Relaxed structures from a DFT study of interstitial H near the interface of amorphous HfO2 on amorphous InGaZnO4

They can include metastable forms and reference structures, such as a clean host or a free molecule. Learned potentials proposed many of the starting structures, and made any amorphous part.

A periodic cell (Ga40HHf80In40O320Zn40, charge +1), relaxed in HSE06:
521
Lattice="11 11 0 -11 11 0 0 0 26.3517" pbc="T T T"
O -3.065 12.11 0.031
O -4.936 8.414 0.1
O 6.056 8.47 0.124
O 7.93 12.08 0.054
In -9.292 9.304 0.255
In 1.704 9.357 0.274
O 4.36 16.708 0.432
O 4.358 5.856 0.457
O -5.802 11.096 0.481
O 5.152 11.167 0.536
Ga 0.835 4.319 0.742
O -7.563 8.275 0.658
O 3.425 8.341 0.697
Ga 0.807 15.336 0.703
In -1.397 2.098 0.938
O -0.619 5.613 0.91
O -0.648 16.603 0.856
Zn -5.799 13.034 1.025
In -1.377 13.076 0.951
O 0.181 7.996 1.143
Zn 5.223 13.097 1.06
O 0.17 18.962 1.115
O -3.337 9.811 1.5
O 7.696 9.812 1.491
Zn -4.039 7.473 1.588
Zn 6.954 7.48 1.577
O -3.819 16.42 1.615
O -3.824 5.414 1.7
In -6.161 9.567 1.815
In 4.848 9.601 1.835
In -1.31 9.547 1.897
O -10.265 10.28 1.869
O 0.732 10.319 1.879
In -9.119 12.019 1.93
In -1.294 20.512 1.885
O 0.738 2.82 2.001
O 1.835 5.369 1.98
Zn -3.742 11.615 2.043
Zn 7.273 11.614 2.05
In 1.889 12.055 1.953
O 0.69 13.818 1.961
O 1.815 16.355 1.968
Ga -2.014 5.507 2.246
O -7.377 13.14 2.234
O 3.629 13.184 2.241
Ga -2.02 16.511 2.21
In 3.626 17.605 2.186
In 3.612 6.649 2.263
O -2.233 7.454 2.31
O -2.248 18.446 2.321
O -4.411 13.413 2.405
O 6.615 13.43 2.403
Ga 0.629 6.763 2.462
Ga 0.64 17.765 2.459
O -1.791 14.672 2.646
O -1.761 3.672 2.657
O -1.752 11.853 2.68
O 9.253 11.88 2.69
O -5.657 7.748 2.772
O 5.358 7.775 2.784
O -7.796 10.428 2.831
Zn -4.822 15.236 2.843
Zn 2.947 3.783 2.908
O 3.203 10.457 2.85
Zn 2.942 14.82 2.908
Zn 6.207 15.226 2.971
O 1.957 7.833 3.121
O 1.981 18.819 3.095
O 4.5 4.906 3.445
O -5.146 10.838 3.391
O 5.867 10.855 3.4
O 4.498 15.914 3.478
O -0.549 5.936 3.646
Ga -9.366 9.604 3.582
Ga 1.621 9.627 3.584
O -0.55 16.929 3.618
Zn -6.765 11.916 3.725
Zn 4.247 11.944 3.728
In 0.099 3.855 3.808
In 0.081 14.852 3.789
O -0.711 9.295 3.944
Zn 8.164 13.449 3.864
Zn -2.884 13.463 3.857
O -0.705 20.279 3.938
O -9.78 11.592 4.106
O 1.213 11.622 4.113
O -3.355 5.989 4.534
In -1.902 7.6 4.528
O -3.354 16.986 4.521
In -1.896 18.589 4.523
O 1.992 4.035 4.588
In -0.816 11.378 4.613
In 10.194 11.361 4.607
O 1.969 15.03 4.581
In -5.231 7.186 4.743
In 5.797 7.204 4.747
Ga -4.167 10.377 4.847
O 3.681 6.859 4.92
Ga 6.847 10.387 4.856
O -3.733 8.643 4.978
O 7.288 8.656 4.99
O 6.776 14.287 5.04
O 3.663 17.847 4.96
O -4.237 14.271 5.065
O -0.784 2.635 5.203
O -2.835 11.667 5.242
O -0.795 13.64 5.196
O 8.179 11.672 5.252
O -8.95 9.419 5.434
O 2.055 9.439 5.431
O -7.267 12.684 5.41
O 3.743 12.715 5.412
In 3.635 4.862 5.541
In 3.61 15.851 5.556
Ga -3.75 4.827 5.907
Ga -3.756 15.822 5.891
Ga 3.002 8.029 6.12
In -8.986 11.606 6.098
In 2.02 11.624 6.096
Zn -5.58 13.155 6.077
Zn 5.436 13.166 6.079
Ga -8.005 8.023 6.153
O -5.375 5.621 6.31
O 5.629 5.64 6.298
O -5.029 11.078 6.331
O 5.975 11.09 6.332
O -1.093 7.499 6.467
O -0.04 10.739 6.497
O -1.091 18.49 6.464
O -0.042 21.734 6.503
O -6.256 8.474 6.73
O 4.747 8.482 6.714
Zn 0.381 8.786 6.759
Zn 0.374 19.783 6.769
Ga -0.367 14.045 6.944
Ga -0.364 3.042 6.952
Ga -3.275 11.969 7.092
Ga 7.738 11.975 7.101
O 0.066 4.758 7.434
O -2.676 4.894 7.404
O 1.819 7.419 7.363
O 0.059 15.755 7.44
O -2.686 15.899 7.396
O 1.808 18.423 7.397
Ga -6.13 10.144 7.478
Ga 4.873 10.15 7.474
O 0.998 1.913 7.605
O 3.299 4.519 7.554
Ga -1.242 6.088 7.587
O 0.999 12.919 7.601
O 3.279 15.511 7.571
Ga -1.247 17.085 7.59
Zn -5.457 6.968 7.735
Zn 5.546 6.979 7.73
O -7.874 10.698 7.705
O 3.132 10.712 7.699
O -4.539 13.236 7.711
O 6.474 13.247 7.713
O -1.806 2.167 7.775
O -1.812 13.164 7.761
Zn 1.742 5.605 8.082
O -2.555 10.591 8.079
O 8.45 10.591 8.081
Zn 1.729 16.607 8.105
In -0.613 11.376 8.422
In 10.391 11.375 8.437
O -3.824 7.283 8.695
O 7.177 7.298 8.694
O 0.594 9.528 8.829
O 0.586 20.524 8.84
In -3.199 3.459 8.932
In -3.204 14.457 8.913
O -5.26 10.405 9.046
O 5.739 10.413 9.045
Zn 2.017 2.259 9.171
Ga 4.198 4.538 9.249
Zn 2.027 13.266 9.165
O 4.504 6.44 9.257
O -0.764 6.666 9.328
In -3.453 9.191 9.267
In 7.549 9.204 9.279
Ga -8.638 9.995 9.262
Ga 2.368 10.001 9.253
Ga 4.198 15.538 9.257
O 4.497 17.435 9.265
O -0.763 17.658 9.334
Zn -5.508 12.394 9.45
Zn 5.503 12.396 9.461
O -7.077 13.694 9.55
O 3.932 13.694 9.558
O -7.383 8.904 10.022
O 3.625 8.907 10.005
O -4.898 15.487 9.99
O 6.102 15.486 10.005
O 2.4 5.394 10.104
Ga -0.108 8.323 10.056
O 2.385 16.398 10.12
Ga -0.113 19.319 10.067
O -8.86 11.471 10.277
O 2.161 11.476 10.273
O -3.824 12.956 10.267
O 7.181 12.961 10.29
O -0.89 11.906 10.376
O 10.1 11.898 10.393
In 6.324 6.601 10.54
Ga 3.152 7.137 10.532
O -2.004 3.968 10.62
In -4.684 6.6 10.552
O -1.727 9.022 10.592
O -2.017 14.963 10.614
Ga 3.145 18.135 10.552
O -1.736 20.007 10.599
Ga -1.392 5.695 10.785
Ga -1.397 16.683 10.784
O 1.345 2.763 10.95
O 1.353 13.76 10.952
O 1.386 7.889 11.051
O -4.531 8.762 11.079
O 6.47 8.776 11.094
Ga -6.088 9.844 11.099
Ga 4.904 9.847 11.098
O 1.375 18.891 11.076
O -5.983 11.673 11.288
In -2.652 11.688 11.339
O 5.027 11.672 11.303
In 8.346 11.696 11.38
Zn 0.655 11.624 11.541
Ga 1.694 4.417 11.629
O -2.836 6.443 11.614
Zn -10.353 11.598 11.567
In -7.626 12.852 11.573
In 3.382 12.855 11.576
Ga 1.689 15.415 11.64
O -2.837 17.439 11.617
Zn -4.184 14.371 11.67
Zn 6.792 14.379 11.697
O -0.008 5.228 11.898
O -6.467 6.733 11.875
O 4.549 6.741 11.864
O -0.03 16.203 11.918
O 3.47 3.921 12.171
O 3.462 14.921 12.183
In -1.127 3.262 12.479
In -2.425 8.451 12.524
O 0.329 9.951 12.547
In -1.131 14.252 12.49
In -2.42 19.45 12.538
O 0.263 20.938 12.569
O -6.743 9.437 12.794
O 4.229 9.42 12.781
Ga 4.463 5.232 12.869
Ga 1.065 8.317 12.936
O -3.025 13.184 12.855
O 7.928 13.187 12.896
Ga 4.461 16.226 12.89
O -2.98 10.505 12.952
O 8.083 10.511 13.006
Ga 1.045 19.326 12.959
O -4.796 15.54 13.128
O -0.271 1.548 13.175
O -0.216 12.554 13.175
O 6.188 15.545 13.158
O -0.608 7.503 13.347
O -8.413 12.016 13.293
O 2.644 12.039 13.332
O 2.024 6.7 13.419
O 1.993 17.698 13.446
O -0.624 18.489 13.375
Zn -5.453 8.294 13.505
Zn 5.535 8.275 13.472
O 1.113 3.91 13.59
O 1.119 14.918 13.609
Zn -3.245 5.816 13.741
Zn -3.248 16.809 13.724
O 7.233 7.635 13.845
O -3.755 7.654 13.846
Zn -0.662 10.7 13.945
O -1.626 4.625 13.99
Zn 10.248 10.711 13.955
O -1.657 15.618 14.022
Hf 0.219 5.745 14.119
Zn 3.269 10.332 14.142
Zn -7.701 10.364 14.144
Hf 0.217 16.745 14.14
Hf 1.38 2.103 14.456
Hf -3.59 11.917 14.547
Hf 1.413 13.117 14.466
Hf 7.413 11.987 14.61
O 4.279 5.49 14.706
O 1.863 8.848 14.748
O 4.262 16.52 14.72
O 1.885 19.87 14.725
O -5.361 13.159 14.826
O 5.643 13.267 15.05
Hf 3.016 7.137 15.232
O -6.266 8.222 15.332
O 4.737 8.229 15.315
O -2.024 10.836 15.315
Hf -5.335 15.124 15.292
Hf 3.009 18.149 15.251
O 8.933 10.878 15.394
Hf 5.679 15.243 15.396
O -10.368 11.304 15.507
O 0.681 11.313 15.513
O -3.656 5.212 15.714
O -4.882 10.817 15.722
O 6.075 10.85 15.702
O -2.624 13.318 15.687
O 8.398 13.355 15.729
O 1.648 5.712 15.779
O -8.21 13.569 15.84
O -3.75 16.212 15.819
O 1.646 16.691 15.807
O 0.029 2.765 15.918
O -0.799 6.006 15.91
O 2.85 13.616 15.859
O 0.007 13.761 15.892
O -0.805 16.981 15.942
O -7.647 10.799 16.051
O 3.348 10.755 16.056
Hf -1.796 4.252 16.196
Hf -1.728 15.172 16.181
Hf -1.034 12.096 16.53
Hf -6.42 12.34 16.473
Hf 4.533 12.274 16.511
Hf -1.035 1.143 16.578
Hf 5.885 9.057 16.747
Hf 1.357 9.738 16.721
Hf -9.615 9.756 16.677
O 7.626 8.101 16.84
Hf -5.115 9.021 16.78
O -3.445 8.016 16.935
O -5.916 14.582 17.041
O 2.501 7.848 17.142
O -0.131 8.236 17.13
O 2.452 18.846 17.123
O -0.123 19.267 17.093
O 5.387 15.208 17.325
Hf 0.613 6.365 17.426
Hf 0.637 17.405 17.442
Hf 1.773 3.289 17.497
Hf 1.815 14.33 17.517
O -0.087 4.325 17.613
O -0.048 15.295 17.643
O 5.273 7.359 17.828
O -0.472 10.579 17.78
O 10.507 10.608 17.829
Hf -3.916 17.232 17.798
O -5.862 7.355 17.884
O -2.577 15.598 17.934
O -2.637 4.606 17.972
O -5.142 12.313 18.05
O 5.852 12.415 18.04
Hf -4.19 6.081 18.135
Hf -1.91 8.718 18.118
Hf -1.849 19.835 18.098
O -1.652 1.982 18.317
O -1.628 12.95 18.257
O -7.585 13.138 18.3
O 3.504 13.252 18.271
O -8.709 10.219 18.353
O 2.308 10.227 18.372
O 2.133 5.096 18.483
O 5.143 9.818 18.522
O -2.994 10.37 18.519
O 7.994 10.421 18.543
O 2.157 16.13 18.548
O -5.837 9.815 18.562
O 0.984 1.985 18.723
O 1.088 12.954 18.689
Hf -7.413 8.449 18.991
Hf 3.569 8.35 18.958
Hf -5.788 14.027 19.094
O -5.106 16.114 19.071
O -2.74 18.194 19.09
O -2.802 7.15 19.194
Hf 5.255 14.187 19.153
Hf -1.066 3.774 19.312
H 5.125 5.688 19.276
O -0.327 6.092 19.336
Hf -1.117 14.727 19.298
O -0.36 17.086 19.312
O 1.609 7.821 19.625
Hf -1.271 11.362 19.614
O -5.103 5.244 19.68
Hf -4.645 11.154 19.743
Hf 6.327 11.215 19.732
Hf 9.72 11.44 19.661
Hf -8.444 11.783 19.695
Hf 2.606 11.803 19.672
O 1.698 18.733 19.672
O -0.966 19.958 19.945
O -1.008 9.018 19.955
O -4.114 13.477 20.133
O 3.874 6.722 20.212
O 6.859 13.464 20.174
Hf 1.56 5.845 20.334
O -6.399 12.227 20.378
O 4.58 12.239 20.38
Hf 1.421 16.738 20.369
O -2.299 4.728 20.549
O -2.341 15.747 20.502
O -6.704 7.552 20.645
O 3.177 9.747 20.595
O -7.974 9.875 20.614
O -10.424 11.144 20.61
O 0.609 11.125 20.604
O 0.528 4.076 20.71
O -1.197 13.123 20.686
O 0.455 15.012 20.733
O -1.231 2.205 20.776
O -6.595 14.83 20.837
O 4.189 14.822 20.779
Hf -1.686 6.623 20.914
O -2.848 11.12 20.893
O 8.128 11.154 20.91
Hf -1.706 17.664 20.866
Hf 0.789 9.097 21.037
Hf 0.845 20.097 21.011
O -4.967 9.862 21.435
O 5.982 9.897 21.443
O -8.661 13.009 21.381
O 2.311 12.963 21.389
Hf 4.71 16.706 21.58
Hf -3.444 3.52 21.728
O 0.189 7.074 21.73
Hf -3.538 14.588 21.689
O 0.18 18.002 21.727
O -3.057 18.826 21.809
Hf 0.454 2.312 21.869
Hf 4.451 5.648 21.915
O -3.035 7.784 21.855
Hf 0.419 13.205 21.862
O 2.573 16.919 21.984
O 2.376 5.782 22.176
Hf -6.781 9.186 22.245
O -4.55 16.288 22.166
O -4.453 5.193 22.275
Hf -6.838 13.255 22.34
Hf 4.142 13.372 22.327
Hf 4.172 9.399 22.369
Hf -3.05 9.726 22.358
Hf 7.928 9.768 22.373
O 2.097 8.708 22.613
O -0.889 9.535 22.573
O 2.1 19.665 22.596
O -0.92 20.535 22.558
O -6.886 11.186 22.834
O -2.084 16.632 22.806
O -2.015 5.626 22.87
O 4.941 7.471 22.93
O 4.052 11.31 22.917
O -4.809 13.448 22.905
O 6.175 13.426 22.888
O -5.883 7.365 23.076
O -2.221 13.869 23.081
O -2.269 2.874 23.246
O 4.171 15.293 23.206
O 4.083 4.194 23.327
O 0.603 0.828 23.437
Hf 1.545 17.946 23.435
Hf 1.47 7.009 23.499
O 0.632 11.805 23.462
O 0.425 14.377 23.514
Hf -3.751 17.743 23.5
O 0.416 3.399 23.551
Hf -3.737 6.714 23.56
O -2.455 11.119 23.97
O 8.514 11.083 24.009
O -3.727 8.772 24.093
O 7.18 8.762 24.065
Hf -1.311 15.401 24.245
O -7.784 12.992 24.286
O 3.257 13.176 24.334
Hf -0.579 21.402 24.345
Hf -1.311 4.409 24.351
Hf -0.573 10.402 24.371
O -7.01 9.24 24.486
Hf -3.546 12.92 24.461
O 0.08 17.007 24.55
O 0.076 6.035 24.638
O 3.96 9.367 24.573
O -4.86 11.343 24.599
O 6.131 11.33 24.627
Hf 7.332 13.005 24.579
O 2.944 6.427 24.72
O 2.959 17.329 24.693
O 5.832 5.955 24.821
O -5.108 5.848 24.889
O 0.619 8.646 24.921
Hf -6.866 11.204 24.885
O 0.632 19.615 24.885
Hf 1.206 2.03 25
Hf 4.142 11.34 24.979
Hf 1.182 13.075 25.009
Hf 3.959 15.348 25.171
O -2.528 17.409 25.19
Hf 3.933 4.454 25.299
O -2.521 6.378 25.264
Hf -6.414 7.409 25.318
O -2.878 14.671 25.342
Hf 4.556 7.518 25.361
O -2.812 3.65 25.546
Hf -3.716 10.023 25.78
Hf 7.328 10.029 25.763
O 5.525 14.081 25.759
Hf -0.85 18.261 25.823
O -1.694 20.224 25.834
O -0.179 0.767 25.918
O -0.291 3.315 25.949
Hf -0.872 7.283 25.893
O -1.698 9.26 25.878
O -0.189 11.779 25.915
O -5.574 14.239 25.904
O -0.349 14.323 25.909
O 2.229 3.682 26.03
O 2.193 14.717 25.997
O -8.606 11.334 26.148
O 2.374 11.426 26.164
Zn -4.201 15.823 26.159
Zn -4.196 4.811 26.259
